Relaxed surfaces of Pt4SnAlGe2 (Cmc21)

Miller indices refer to the conventional cell with roughly a = 7.5 Å, b = 12.6 Å, c = 5.8 Å. A slab's termination, or an adsorbate's site, needn't be the most stable one. Unless it was free, the lattice is the bulk crystal's, which may come from another functional.

A (110) slab (4 Al, 8 Ge, 16 Pt and 4 Sn atoms), relaxed in RPBE:
32
Lattice="5.9338 0 0 0 7.4117 0 0 0 26.2173" pbc="T T F"
Sn 1.131 2.646 6.955
Ge 1.895 6.365 7.426
Pt 0.003 0.42 8.29
Pt 3.028 4.198 8.303
Pt 2.936 1.116 8.521
Pt 0.08 4.854 8.495
Ge 4.876 2.636 9.096
Al 4.096 6.347 9.198
Al 1.177 0.933 10.384
Ge 1.84 4.583 10.455
Pt 0.014 6.211 11.16
Pt 0.004 2.963 11.413
Pt 2.909 2.429 11.474
Pt 2.99 6.846 11.458
Ge 4.827 0.915 12.426
Sn 4.162 4.634 12.607
Sn 1.195 6.386 13.61
Ge 1.86 2.693 13.791
Pt 5.876 1.179 14.743
Pt 2.971 0.645 14.804
Pt 0.024 4.173 14.759
Pt 2.981 4.808 15.057
Al 4.144 2.675 15.834
Ge 4.807 6.437 15.762
Al 1.129 4.672 17.019
Ge 1.909 0.972 17.122
Pt 5.903 2.491 17.696
Pt 3.047 6.165 17.722
Pt 2.97 3.188 17.927
Pt 0.061 6.822 17.914
Ge 4.862 4.654 18.792
Sn 4.098 0.962 19.263

A (110) slab with H added as an adsorbate (8 Al, 16 Ge, 1 H, 32 Pt and 8 Sn atoms), relaxed in RPBE with the first 32 atoms held:
65
Lattice="5.9338 7.4117 0 -5.9338 7.4117 0 0 0 26.2173" pbc="T T F"
Sn 1.131 2.646 5.705
Sn 1.131 10.058 5.705
Ge -4.039 6.365 6.176
Ge 1.895 6.365 6.176
Pt 0.003 0.42 7.04
Pt 0.003 7.832 7.04
Pt -2.906 4.198 7.053
Pt 3.028 4.198 7.053
Pt 0.08 4.854 7.245
Pt 0.08 12.266 7.245
Pt -2.998 8.528 7.271
Pt 2.936 8.528 7.271
Ge -1.057 2.636 7.846
Ge -1.057 10.047 7.846
Al -1.837 6.347 7.948
Al 4.096 6.347 7.948
Al -4.757 8.344 9.134
Al 1.177 8.344 9.134
Ge 1.84 4.583 9.205
Ge 1.84 11.994 9.205
Pt 0.014 6.211 9.91
Pt 0.014 13.623 9.91
Pt 0.004 2.963 10.163
Pt -2.943 6.846 10.208
Pt 2.99 6.846 10.208
Pt -3.024 9.841 10.224
Pt 2.909 9.841 10.224
Pt 0.004 10.374 10.163
Ge -1.107 8.327 11.176
Ge 4.827 8.327 11.176
Sn -1.772 4.634 11.357
Sn -1.772 12.045 11.357
Sn -4.726 6.384 12.357
Sn 1.194 6.361 12.36
Ge 1.859 2.672 12.544
Ge 1.87 10.075 12.545
Pt -0.071 1.162 13.488
Pt 0.019 4.15 13.521
Pt -2.93 8.049 13.539
Pt -0.042 8.569 13.491
Pt 0.031 11.578 13.489
Pt 2.939 8.029 13.617
Pt -2.953 4.781 13.807
Pt 2.975 4.769 13.796
Ge -1.128 6.407 14.525
Ge 4.798 6.419 14.488
Al -1.795 2.656 14.601
Al -1.746 10.073 14.61
Al 1.138 4.659 15.786
Ge -4.008 8.344 15.849
Al 1.118 12.008 15.78
Ge 1.895 8.37 15.925
Pt 0.002 2.47 16.426
Pt -2.901 6.117 16.479
Pt 3.061 6.153 16.499
Pt -0.047 9.854 16.536
Pt 0.074 14.194 16.624
Pt 0.06 6.789 16.682
Pt -2.972 10.555 16.688
Pt 2.984 10.571 16.71
Ge -1.074 12.032 17.53
Ge -1.069 4.628 17.578
Sn -1.87 8.317 18.027
Sn 4.143 8.339 17.992
H -0.914 12.08 19.084

A (110) slab with H added as an adsorbate (8 Al, 16 Ge, 1 H, 32 Pt and 8 Sn atoms), relaxed in RPBE with the first 32 atoms held:
65
Lattice="5.9338 7.4117 0 -5.9338 7.4117 0 0 0 26.2173" pbc="T T F"
Sn 1.131 2.646 5.705
Sn 1.131 10.058 5.705
Ge -4.039 6.365 6.176
Ge 1.895 6.365 6.176
Pt 0.003 0.42 7.04
Pt 0.003 7.832 7.04
Pt -2.906 4.198 7.053
Pt 3.028 4.198 7.053
Pt 0.08 4.854 7.245
Pt 0.08 12.266 7.245
Pt -2.998 8.528 7.271
Pt 2.936 8.528 7.271
Ge -1.057 2.636 7.846
Ge -1.057 10.047 7.846
Al -1.837 6.347 7.948
Al 4.096 6.347 7.948
Al -4.757 8.344 9.134
Al 1.177 8.344 9.134
Ge 1.84 4.583 9.205
Ge 1.84 11.994 9.205
Pt 0.014 6.211 9.91
Pt 0.014 13.623 9.91
Pt 0.004 2.963 10.163
Pt -2.943 6.846 10.208
Pt 2.99 6.846 10.208
Pt -3.024 9.841 10.224
Pt 2.909 9.841 10.224
Pt 0.004 10.374 10.163
Ge -1.107 8.327 11.176
Ge 4.827 8.327 11.176
Sn -1.772 4.634 11.357
Sn -1.772 12.045 11.357
Sn -4.734 6.387 12.353
Sn 1.203 6.375 12.357
Ge 1.866 2.696 12.537
Ge 1.875 10.091 12.541
Pt -0.053 1.179 13.498
Pt 0.032 4.163 13.515
Pt -2.943 8.059 13.531
Pt -0.047 8.578 13.49
Pt 0.032 11.568 13.458
Pt 2.974 8.046 13.573
Pt -2.947 4.827 13.835
Pt 2.991 4.799 13.808
Ge -1.105 6.424 14.507
Ge 4.815 6.427 14.532
Al -1.797 2.677 14.574
Al -1.751 10.09 14.597
Al 1.094 12.016 15.716
Al 1.126 4.695 15.777
Ge -4.053 8.429 15.781
Ge 1.898 8.358 15.896
Pt -0.041 2.503 16.432
Pt -2.992 6.179 16.541
Pt 3.067 6.15 16.474
Pt -0.033 9.872 16.498
Pt 0 6.83 16.682
Pt -2.978 10.593 16.667
Pt 2.963 10.589 16.671
Pt 0.086 14.177 16.743
Ge -1.085 4.65 17.537
Ge -1.099 12.021 17.599
H -4.252 6.367 17.685
Sn -1.86 8.408 18.049
Sn 4.112 8.365 18.006

A (110) slab with CO added as an adsorbate (8 Al, 1 C, 16 Ge, 1 O, 32 Pt and 8 Sn atoms), relaxed in RPBE with the first 32 atoms held:
66
Lattice="5.9338 7.4117 0 -5.9338 7.4117 0 0 0 26.2173" pbc="T T F"
Sn 1.131 2.646 5.705
Sn 1.131 10.058 5.705
Ge -4.039 6.365 6.176
Ge 1.895 6.365 6.176
Pt 0.003 0.42 7.04
Pt 0.003 7.832 7.04
Pt -2.906 4.198 7.053
Pt 3.028 4.198 7.053
Pt 0.08 4.854 7.245
Pt 0.08 12.266 7.245
Pt -2.998 8.528 7.271
Pt 2.936 8.528 7.271
Ge -1.057 2.636 7.846
Ge -1.057 10.047 7.846
Al -1.837 6.347 7.948
Al 4.096 6.347 7.948
Al -4.757 8.344 9.134
Al 1.177 8.344 9.134
Ge 1.84 4.583 9.205
Ge 1.84 11.994 9.205
Pt 0.014 6.211 9.91
Pt 0.014 13.623 9.91
Pt 0.004 2.963 10.163
Pt -2.943 6.846 10.208
Pt 2.99 6.846 10.208
Pt -3.024 9.841 10.224
Pt 2.909 9.841 10.224
Pt 0.004 10.374 10.163
Ge -1.107 8.327 11.176
Ge 4.827 8.327 11.176
Sn -1.772 4.634 11.357
Sn -1.772 12.045 11.357
Sn -4.762 6.364 12.355
Sn 1.214 6.394 12.351
Ge 1.868 2.707 12.528
Ge 1.863 10.085 12.538
Pt -0.015 1.176 13.51
Pt 0.041 4.185 13.478
Pt -2.969 8.044 13.506
Pt 3.049 8.032 13.504
Pt -0.062 8.577 13.501
Pt 0.024 11.564 13.507
Pt -2.974 4.789 13.791
Pt 3.013 4.833 13.824
Al -1.775 2.673 14.542
Ge -1.141 6.417 14.497
Al -1.813 10.083 14.559
Ge 4.85 6.441 14.653
Al 1.085 4.684 15.75
Ge -4.109 8.377 15.786
Ge 1.881 8.37 15.761
Al 1.063 12.108 15.77
Pt -0.093 2.514 16.444
Pt -2.924 6.175 16.397
Pt -0.052 9.895 16.391
Pt 3.01 6.149 16.528
Pt 0.052 6.827 16.645
Pt -3.068 10.561 16.622
Pt 2.934 10.619 16.598
Pt 0.034 14.227 16.974
Ge -1.122 4.664 17.537
Ge -1.216 11.92 17.594
Sn -1.859 8.372 17.938
Sn 3.793 8.418 18.064
C -5.307 6.982 18.801
O -4.959 6.986 19.905

A (110) slab with CO added as an adsorbate (8 Al, 1 C, 16 Ge, 1 O, 32 Pt and 8 Sn atoms), relaxed in RPBE with the first 32 atoms held:
66
Lattice="5.9338 7.4117 0 -5.9338 7.4117 0 0 0 26.2173" pbc="T T F"
Sn 1.131 2.646 5.705
Sn 1.131 10.058 5.705
Ge -4.039 6.365 6.176
Ge 1.895 6.365 6.176
Pt 0.003 0.42 7.04
Pt 0.003 7.832 7.04
Pt -2.906 4.198 7.053
Pt 3.028 4.198 7.053
Pt 0.08 4.854 7.245
Pt 0.08 12.266 7.245
Pt -2.998 8.528 7.271
Pt 2.936 8.528 7.271
Ge -1.057 2.636 7.846
Ge -1.057 10.047 7.846
Al -1.837 6.347 7.948
Al 4.096 6.347 7.948
Al -4.757 8.344 9.134
Al 1.177 8.344 9.134
Ge 1.84 4.583 9.205
Ge 1.84 11.994 9.205
Pt 0.014 6.211 9.91
Pt 0.014 13.623 9.91
Pt 0.004 2.963 10.163
Pt -2.943 6.846 10.208
Pt 2.99 6.846 10.208
Pt -3.024 9.841 10.224
Pt 2.909 9.841 10.224
Pt 0.004 10.374 10.163
Ge -1.107 8.327 11.176
Ge 4.827 8.327 11.176
Sn -1.772 4.634 11.357
Sn -1.772 12.045 11.357
Sn -4.743 6.368 12.357
Sn 1.196 6.385 12.355
Ge 1.861 2.703 12.527
Ge 1.891 10.081 12.542
Pt 0.045 11.537 13.432
Pt -0.028 1.182 13.492
Pt 0.032 4.17 13.501
Pt 3.018 8.027 13.521
Pt -2.945 8.051 13.493
Pt -0.052 8.577 13.502
Pt 2.985 4.812 13.803
Pt -2.924 4.842 13.863
Ge -1.103 6.435 14.523
Al -1.777 2.664 14.566
Ge 4.821 6.415 14.572
Al -1.776 10.095 14.564
Al 1.105 12.013 15.676
Al 1.105 4.668 15.77
Ge 1.923 8.33 15.841
Ge -4.038 8.41 15.758
Pt -0.041 2.466 16.441
Pt -0.005 9.86 16.408
Pt 3.034 6.121 16.498
Pt -3.002 10.57 16.643
Pt 2.968 10.575 16.648
Pt -3.029 6.152 16.674
Pt 0.006 6.809 16.69
Pt 0.102 14.155 16.874
Ge -1.131 11.963 17.549
Ge -1.071 4.617 17.558
Sn 4.063 8.357 18.037
Sn -1.752 8.483 18.058
C -4.33 6.457 18.265
O -4.249 6.37 19.442
